Relaxed crystal structures

KLiMgTe2 (I-4m2), relaxed in r2SCAN:
{"group": "I-4m2", "cell": {"a": 4.545, "c": 15.069}, "sites": [["K", "2a", 0, 0, 0], ["Li", "2c", 0, 0.5, 0.25], ["Mg", "2d", 0, 0.5, 0.75], ["Te", "4e", 0, 0, 0.3591]]}

KLiMgTe2 (P3m1), relaxed in r2SCAN:
{"group": "P3m1", "cell": {"a": 4.669, "c": 8.364}, "sites": [["K", "1a", 0, 0, 0], ["Te", "1b", "1/3", "2/3", 0.2622], ["Mg", "1b", "1/3", "2/3", 0.589], ["Te", "1c", "2/3", "1/3", 0.7064], ["Li", "1c", "2/3", "1/3", 0.3439]]}

KLiMgTe2 (P2/m), relaxed in r2SCAN:
{"group": "P2/m", "cell": {"a": 8.146, "b": 4.656, "c": 8.318, "beta": 90.27}, "sites": [["K", "1a", 0, 0, 0], ["K", "1e", 0.5, 0.5, 0], ["Te", "2m", 0.3328, 0, 0.2762], ["Te", "2n", 0.8357, 0.5, 0.2818], ["Li", "2m", 0.3343, 0, 0.6212], ["Mg", "2n", 0.8327, 0.5, 0.6206]]}
